Relaxed structures from a DFT study of interstitial Ni at the 30° Shockley partial in Si (Fd-3m)

They can include metastable forms and reference structures, such as a clean host or a free molecule. Learned potentials proposed many of the starting structures, and made any amorphous part.

The defect in the dipole's cell (NiSi576), relaxed in r2SCAN:
577
Lattice="20.5541 -18.8822 0.9265 19.5229 18.8822 -0.7957 0 0 15.3992" pbc="T T T"
Si 11.994 9.03 -0.318
Si 27.568 9.824 -0.264
Si 16.501 5.888 -0.151
Si 25.384 6.67 -0.176
Si 25.363 9.019 -0.184
Si 14.234 9.811 -0.201
Si 14.261 12.178 -0.178
Si 16.551 3.532 -0.085
Si 23.226 3.531 -0.074
Si 23.173 5.883 -0.126
Si 18.726 6.667 -0.123
Si 18.708 9.024 -0.137
Si 20.931 9.806 -0.133
Si 20.94 12.163 -0.104
Si 23.16 12.949 -0.13
Si 16.503 12.954 -0.113
Si 23.194 15.305 -0.064
Si 21.019 2.741 -0.048
Si 16.558 15.313 -0.039
Si 18.801 16.107 -0.015
Si 12.379 -0.411 0.14
Si 18.913 -0.398 0.081
Si 14.55 0.389 0.067
Si 21.118 0.387 0.06
Si 25.754 -2.738 0.239
Si 12.422 -2.779 0.266
Si 28.095 -6.653 0.403
Si 10.289 -6.035 0.436
Si 10.284 -3.727 0.436
Si 30.287 -3.462 0.392
Si 30.337 -5.839 0.512
Si 8.049 -6.727 0.556
Si 5.878 -2.773 0.672
Si 32.66 -2.739 0.841
Si 5.952 -0.392 0.85
Si 3.787 0.41 0.942
Si 39.548 -0.407 1.07
Si 37.356 0.398 1.124
Si 4.064 2.764 1.163
Si 6.332 3.531 1.244
Si 32.891 -0.375 1.281
Si 6.377 5.896 1.319
Ni 30.848 -1.411 1.376
Si 33.126 3.613 1.428
Si 33.139 5.95 1.478
Si 8.627 6.649 1.518
Si 30.919 2.883 1.639
Si 28.702 6.716 1.609
Si 28.689 9.054 1.631
Si 10.878 9.841 1.579
Si 9.185 -0.624 1.717
Si 10.95 2.694 1.68
Si 13.137 5.879 1.681
Si 26.507 5.895 1.738
Si 15.358 9.03 1.738
Si 13.173 3.516 1.762
Si 26.549 3.542 1.788
Si 19.843 5.881 1.811
Si 15.368 6.668 1.759
Si 22.06 6.664 1.8
Si 22.039 9.017 1.788
Si 17.591 9.809 1.785
Si 24.255 9.799 1.751
Si 24.255 12.148 1.776
Si 17.609 12.169 1.815
Si 19.838 12.953 1.831
Si 28.805 -0.353 1.924
Si 24.479 0.392 1.938
Si 17.68 2.743 1.862
Si 24.35 2.745 1.851
Si 19.897 3.526 1.867
Si 19.887 15.311 1.903
Si 22.113 16.107 1.885
Si 15.596 -0.4 2.041
Si 22.273 -0.4 1.976
Si 11.245 0.368 2.037
Si 17.801 0.391 2.002
Si 17.963 -16.115 2.097
Si 20.189 -15.319 2.079
Si 20.178 -3.535 2.111
Si 15.725 -2.754 2.127
Si 22.395 -2.752 2.116
Si 20.241 -12.961 2.151
Si 15.826 -12.154 2.204
Si 22.471 -12.177 2.167
Si 15.824 -9.806 2.229
Si 22.489 -9.816 2.196
Si 18.04 -9.024 2.192
Si 24.722 -9.036 2.243
Si 18.017 -6.672 2.179
Si 24.714 -6.672 2.221
Si 13.571 -5.906 2.242
Si 20.234 -5.889 2.169
Si 13.527 -3.553 2.192
Si 26.901 -3.509 2.205
Si 11.389 -9.065 2.348
Si 26.947 -5.878 2.298
Si 9.169 -2.884 2.328
Si 29.137 -2.743 2.325
Si 30.877 0.662 2.333
Si 29.202 -9.85 2.402
Si 11.376 -6.727 2.371
Si 31.46 -6.658 2.474
Si 6.943 -5.957 2.5
Si 6.961 -3.618 2.547
Si 33.711 -5.912 2.673
Si 7.256 0.366 2.698
Si 33.767 -3.551 2.756
Si 36.024 -2.773 2.827
Si 2.716 -0.406 2.86
Si 0.525 0.399 2.913
Si 36.278 -0.415 3.043
Si 34.112 0.399 3.151
Si 7.477 2.706 3.151
Si 34.199 2.776 3.315
Si 32.031 6.717 3.423
Si 9.747 3.433 3.536
Si 29.798 3.713 3.539
Si 9.753 5.825 3.477
Si 29.791 6.023 3.543
Si 11.995 9.029 3.534
Si 11.989 6.648 3.578
Si 27.583 9.81 3.584
Si 14.317 2.736 3.728
Si 27.66 2.761 3.711
Si 16.495 5.883 3.7
Si 23.183 5.882 3.722
Si 18.721 6.665 3.727
Si 25.394 6.674 3.67
Si 18.707 9.023 3.712
Si 25.369 9.023 3.664
Si 14.235 9.808 3.655
Si 20.931 9.807 3.716
Si 14.26 12.175 3.683
Si 20.946 12.165 3.744
Si 16.499 12.953 3.745
Si 23.169 12.951 3.717
Si 27.707 0.39 3.847
Si 21.026 2.742 3.8
Si 16.543 3.526 3.766
Si 23.234 3.528 3.774
Si 16.557 15.313 3.825
Si 23.216 15.309 3.781
Si 18.794 16.106 3.845
Si 18.955 -0.396 3.918
Si 25.527 -0.397 3.912
Si 14.438 0.386 3.948
Si 21.16 0.389 3.897
Si 21.275 -16.115 3.997
Si 16.885 -15.311 4.047
Si 23.517 -15.321 4.022
Si 19.056 -2.749 4.025
Si 12.225 -0.429 4.046
Si 16.92 -12.955 4.112
Si 23.576 -12.962 4.095
Si 19.139 -12.17 4.085
Si 19.147 -9.814 4.114
Si 21.371 -9.032 4.118
Si 21.352 -6.676 4.102
Si 16.903 -5.891 4.105
Si 23.578 -5.897 4.13
Si 16.848 -3.539 4.051
Si 23.526 -3.541 4.063
Si 12.415 -2.775 4.122
Si 25.746 -2.743 4.1
Si 25.818 -12.187 4.161
Si 12.51 -9.834 4.244
Si 25.844 -9.82 4.182
Si 14.715 -9.028 4.164
Si 14.693 -6.679 4.155
Si 28.084 -9.04 4.299
Si 28.092 -6.66 4.251
Si 10.245 -5.915 4.293
Si 10.225 -3.554 4.3
Si 30.349 -3.48 4.304
Si 8.046 -6.726 4.407
Si 30.336 -5.859 4.365
Si 5.918 -2.792 4.514
Si 6.131 -0.43 4.637
Si 32.628 -2.74 4.66
Si 3.924 0.392 4.745
Si 30.922 0.621 4.76
Si 32.972 -0.407 5.037
Si 39.491 -0.407 4.958
Si 37.298 0.397 5.023
Si 4.083 2.756 5.003
Si 6.346 3.52 5.077
Si 6.385 5.888 5.16
Si 33.134 3.62 5.26
Si 33.14 5.956 5.328
Si 30.932 2.878 5.383
Si 8.631 6.646 5.364
Si 10.878 9.835 5.435
Si 10.922 2.68 5.545
Si 13.127 5.868 5.535
Si 28.698 6.72 5.506
Si 28.689 9.057 5.505
Si 13.158 3.501 5.616
Si 26.543 3.544 5.633
Si 26.501 5.897 5.592
Si 15.362 6.658 5.611
Si 22.062 6.664 5.645
Si 15.358 9.02 5.589
Si 22.038 9.016 5.636
Si 17.591 9.804 5.635
Si 24.254 9.797 5.599
Si 24.251 12.145 5.63
Si 28.981 -0.368 5.707
Si 17.684 2.745 5.708
Si 24.344 2.746 5.708
Si 19.9 3.527 5.713
Si 19.845 5.881 5.657
Si 17.614 12.163 5.663
Si 19.843 12.951 5.678
Si 19.899 15.309 5.748
Si 22.126 16.107 5.726
Si 15.631 -0.401 5.845
Si 17.827 0.393 5.822
Si 24.441 0.393 5.83
Si 20.183 -15.318 5.936
Si 22.246 -0.402 5.853
Si 17.955 -16.116 5.957
Si 20.236 -12.96 6.004
Si 22.466 -12.173 6.021
Si 22.487 -9.814 6.047
Si 18.04 -9.024 6.044
Si 18.014 -6.672 6.033
Si 20.231 -5.891 6.021
Si 13.533 -3.556 6.04
Si 20.174 -3.536 5.963
Si 15.729 -2.754 5.968
Si 22.39 -2.754 5.968
Si 11.088 0.348 5.987
Si 15.828 -12.153 6.051
Si 15.824 -9.805 6.08
Si 24.721 -9.034 6.095
Si 24.715 -6.671 6.07
Si 13.576 -5.908 6.085
Si 26.949 -5.88 6.146
Si 26.917 -3.513 6.059
Si 29.156 -2.7 6.14
Si 11.389 -9.068 6.173
Si 11.379 -6.731 6.172
Si 29.202 -9.853 6.251
Si 31.452 -6.668 6.328
Si 9.143 -2.874 6.306
Si 6.937 -5.96 6.355
Si 6.944 -3.622 6.425
Si 33.695 -5.901 6.524
Si 33.733 -3.532 6.605
Si 35.996 -2.766 6.68
Si 2.778 -0.405 6.657
Si 0.585 0.398 6.723
Si 7.091 0.394 6.651
Si 36.154 -0.401 6.935
Si 9.141 -0.621 6.961
Si 33.945 0.418 7.045
Si 7.448 2.724 7.021
Si 34.159 2.781 7.167
Si 9.746 5.83 7.332
Si 32.03 6.719 7.274
Si 9.732 3.442 7.393
Si 29.847 3.551 7.385
Si 29.83 5.91 7.389
Si 11.985 6.646 7.431
Si 11.995 9.025 7.385
Si 27.568 9.824 7.434
Si 16.501 5.886 7.55
Si 25.383 6.67 7.522
Si 25.363 9.019 7.514
Si 14.235 9.808 7.5
Si 14.261 12.176 7.523
Si 27.839 0.419 7.636
Si 14.331 2.736 7.574
Si 27.658 2.766 7.554
Si 16.55 3.531 7.614
Si 23.226 3.531 7.625
Si 23.173 5.883 7.573
Si 18.726 6.667 7.577
Si 18.709 9.023 7.563
Si 20.932 9.806 7.566
Si 20.942 12.162 7.596
Si 23.161 12.949 7.569
Si 16.503 12.952 7.587
Si 23.196 15.305 7.636
Si 25.629 -0.396 7.73
Si 21.018 2.741 7.651
Si 16.56 15.312 7.662
Si 18.803 16.106 7.685
Si 21.29 -16.116 7.84
Si 12.379 -0.411 7.839
Si 18.912 -0.398 7.779
Si 14.55 0.389 7.766
Si 21.116 0.387 7.758
Si 16.862 -15.318 7.901
Si 23.53 -15.324 7.862
Si 23.582 -12.964 7.939
Si 19.132 -12.174 7.937
Si 16.838 -3.537 7.903
Si 23.529 -3.536 7.909
Si 19.045 -2.751 7.876
Si 25.755 -2.746 7.945
Si 16.909 -12.96 7.964
Si 25.824 -12.193 8.005
Si 19.146 -9.817 7.964
Si 25.845 -9.824 8.03
Si 14.708 -9.032 8.015
Si 21.37 -9.032 7.969
Si 14.682 -6.683 8.008
Si 21.354 -6.675 7.951
Si 16.893 -5.891 7.956
Si 23.58 -5.894 7.979
Si 12.422 -2.779 7.965
Si 12.494 -9.817 8.096
Si 28.084 -9.041 8.148
Si 28.089 -6.66 8.102
Si 10.289 -6.035 8.135
Si 10.284 -3.727 8.136
Si 30.33 -3.447 8.146
Si 30.325 -5.839 8.207
Si 8.049 -6.727 8.255
Si 5.879 -2.773 8.372
Si 32.6 -2.718 8.53
Si 5.953 -0.392 8.549
Si 3.789 0.409 8.641
Si 39.552 -0.408 8.768
Si 37.36 0.396 8.82
Si 4.065 2.764 8.863
Si 6.333 3.53 8.943
Si 32.819 -0.376 8.983
Si 6.377 5.895 9.019
Si 33.115 3.608 9.134
Si 33.134 5.947 9.18
Si 8.626 6.648 9.218
Si 28.699 6.72 9.31
Si 28.688 9.057 9.332
Si 10.877 9.839 9.281
Si 9.185 -0.625 9.417
Si 10.95 2.694 9.38
Si 30.906 2.874 9.352
Si 13.137 5.878 9.382
Si 26.504 5.897 9.436
Si 15.359 9.029 9.438
Si 24.255 9.799 9.449
Si 24.348 2.746 9.549
Si 13.174 3.515 9.462
Si 26.546 3.544 9.484
Si 19.843 5.881 9.51
Si 15.368 6.667 9.459
Si 22.06 6.664 9.499
Si 22.039 9.017 9.488
Si 17.591 9.809 9.485
Si 24.255 12.148 9.475
Si 17.609 12.168 9.514
Si 19.839 12.953 9.53
Si 28.827 -0.377 9.642
Si 24.472 0.392 9.635
Si 17.679 2.743 9.562
Si 19.896 3.526 9.566
Si 19.889 15.31 9.602
Si 22.114 16.106 9.584
Si 15.595 -0.4 9.74
Si 22.268 -0.4 9.674
Si 11.246 0.367 9.736
Si 17.8 0.391 9.701
Si 17.964 -16.116 9.796
Si 20.19 -15.32 9.779
Si 20.173 -3.536 9.809
Si 15.724 -2.754 9.827
Si 22.388 -2.753 9.811
Si 20.24 -12.963 9.85
Si 15.822 -12.157 9.905
Si 22.47 -12.179 9.867
Si 15.822 -9.809 9.929
Si 22.486 -9.819 9.896
Si 18.038 -9.026 9.892
Si 24.719 -9.04 9.943
Si 18.015 -6.674 9.878
Si 24.707 -6.678 9.92
Si 13.571 -5.905 9.942
Si 20.232 -5.891 9.868
Si 13.526 -3.552 9.892
Si 26.897 -3.527 9.912
Si 11.388 -9.064 10.049
Si 26.939 -5.89 9.998
Si 9.17 -2.884 10.028
Si 29.122 -2.705 9.994
Si 30.888 0.614 9.962
Si 29.201 -9.852 10.102
Si 11.375 -6.726 10.071
Si 31.451 -6.66 10.167
Si 6.944 -5.957 10.2
Si 6.962 -3.618 10.247
Si 33.701 -5.906 10.364
Si 33.744 -3.541 10.438
Si 7.256 0.365 10.398
Si 36.013 -2.774 10.52
Si 2.719 -0.407 10.559
Si 0.529 0.399 10.611
Si 36.289 -0.419 10.739
Si 34.124 0.382 10.83
Si 7.477 2.706 10.851
Si 34.199 2.764 11.009
Si 32.028 6.717 11.124
Si 9.748 3.433 11.236
Si 29.791 3.717 11.242
Si 9.753 5.825 11.177
Si 29.788 6.025 11.244
Si 11.994 9.029 11.234
Si 11.989 6.648 11.279
Si 27.582 9.811 11.285
Si 14.318 2.735 11.428
Si 27.651 2.77 11.41
Si 16.495 5.883 11.4
Si 23.182 5.883 11.421
Si 18.722 6.665 11.427
Si 25.392 6.677 11.368
Si 18.708 9.023 11.412
Si 25.368 9.026 11.363
Si 14.233 9.813 11.351
Si 20.932 9.807 11.416
Si 14.256 12.182 11.376
Si 20.946 12.165 11.444
Si 16.498 12.954 11.442
Si 23.169 12.95 11.417
Si 27.69 0.402 11.536
Si 21.025 2.742 11.499
Si 16.544 3.525 11.466
Si 23.232 3.53 11.472
Si 16.55 15.313 11.52
Si 23.216 15.308 11.481
Si 18.79 16.106 11.54
Si 18.953 -0.396 11.617
Si 25.518 -0.397 11.607
Si 14.438 0.386 11.648
Si 21.156 0.389 11.595
Si 21.277 -16.115 11.696
Si 16.883 -15.315 11.745
Si 23.519 -15.321 11.721
Si 19.055 -2.75 11.725
Si 12.225 -0.429 11.747
Si 16.918 -12.959 11.811
Si 23.576 -12.962 11.795
Si 19.137 -12.173 11.784
Si 19.145 -9.816 11.813
Si 21.369 -9.034 11.817
Si 21.349 -6.678 11.802
Si 16.903 -5.892 11.804
Si 23.574 -5.899 11.829
Si 16.847 -3.54 11.751
Si 23.513 -3.543 11.757
Si 12.415 -2.775 11.823
Si 25.728 -2.746 11.791
Si 25.818 -12.187 11.86
Si 12.509 -9.834 11.944
Si 25.844 -9.82 11.882
Si 14.714 -9.029 11.864
Si 14.693 -6.68 11.855
Si 28.091 -6.66 11.95
Si 28.084 -9.04 11.998
Si 10.245 -5.914 11.993
Si 10.225 -3.554 12
Si 30.335 -3.453 11.979
Si 8.046 -6.725 12.108
Si 30.329 -5.841 12.051
Si 5.919 -2.792 12.214
Si 6.131 -0.43 12.337
Si 32.617 -2.732 12.353
Si 3.924 0.392 12.446
Si 30.93 0.609 12.419
Si 32.981 -0.405 12.725
Si 39.498 -0.408 12.655
Si 37.307 0.396 12.718
Si 4.083 2.756 12.702
Si 6.346 3.52 12.777
Si 6.386 5.889 12.86
Si 33.133 3.612 12.954
Si 33.14 5.95 13.024
Si 30.932 2.863 13.071
Si 8.631 6.647 13.063
Si 10.876 9.842 13.13
Si 10.922 2.681 13.245
Si 13.127 5.869 13.234
Si 28.698 6.722 13.207
Si 28.689 9.058 13.205
Si 13.158 3.501 13.316
Si 26.538 3.553 13.331
Si 26.499 5.904 13.291
Si 15.362 6.66 13.309
Si 22.062 6.664 13.346
Si 15.357 9.024 13.286
Si 22.038 9.016 13.336
Si 17.591 9.805 13.334
Si 24.254 9.797 13.3
Si 24.25 12.145 13.33
Si 28.978 -0.358 13.389
Si 17.684 2.745 13.408
Si 24.342 2.748 13.406
Si 19.9 3.527 13.414
Si 19.845 5.882 13.358
Si 17.612 12.165 13.361
Si 19.842 12.952 13.377
Si 19.895 15.31 13.445
Si 22.123 16.107 13.425
Si 15.631 -0.401 13.546
Si 17.827 0.392 13.523
Si 24.435 0.394 13.526
Si 20.184 -15.318 13.635
Si 22.241 -0.401 13.551
Si 17.957 -16.116 13.654
Si 20.237 -12.961 13.703
Si 15.827 -12.155 13.75
Si 22.466 -12.173 13.72
Si 22.487 -9.814 13.746
Si 18.039 -9.025 13.743
Si 18.014 -6.673 13.733
Si 20.231 -5.891 13.721
Si 13.533 -3.556 13.74
Si 20.173 -3.537 13.663
Si 26.892 -3.514 13.743
Si 15.73 -2.754 13.669
Si 22.388 -2.754 13.668
Si 11.088 0.348 13.687
Si 15.823 -9.806 13.779
Si 24.72 -9.034 13.794
Si 24.714 -6.672 13.77
Si 13.576 -5.908 13.785
Si 26.948 -5.88 13.844
Si 29.117 -2.697 13.807
Si 11.389 -9.067 13.874
Si 11.379 -6.731 13.872
Si 29.202 -9.852 13.95
Si 31.45 -6.656 14.018
Si 9.143 -2.873 14.006
Si 6.937 -5.959 14.055
Si 6.943 -3.622 14.126
Si 33.694 -5.898 14.22
Si 33.726 -3.529 14.288
Si 35.994 -2.765 14.377
Si 2.777 -0.405 14.358
Si 0.584 0.398 14.424
Si 7.09 0.394 14.351
Si 36.165 -0.402 14.627
Si 9.141 -0.621 14.661
Si 33.96 0.414 14.728
Si 7.448 2.724 14.721
Si 34.164 2.779 14.861
Si 9.746 5.831 15.031
Si 32.032 6.717 14.972
Si 9.732 3.442 15.092
Si 29.848 3.543 15.073
Si 29.833 5.905 15.087
Si 11.985 6.65 15.129
Si 27.653 2.776 15.248
Si 27.832 0.435 15.316
Si 14.331 2.736 15.274
Si 25.626 -0.389 15.422
Si 21.289 -16.115 15.54
Si 16.865 -15.317 15.597
Si 23.53 -15.323 15.562
Si 23.582 -12.963 15.639
Si 19.133 -12.173 15.636
Si 16.84 -3.537 15.603
Si 23.53 -3.534 15.611
Si 19.048 -2.751 15.577
Si 16.911 -12.959 15.662
Si 25.825 -12.192 15.705
Si 19.147 -9.816 15.664
Si 25.847 -9.822 15.729
Si 14.708 -9.033 15.715
Si 21.371 -9.031 15.668
Si 14.683 -6.683 15.708
Si 21.356 -6.674 15.651
Si 16.893 -5.891 15.656
Si 23.583 -5.892 15.679
Si 12.495 -9.819 15.794
Si 28.086 -9.036 15.847
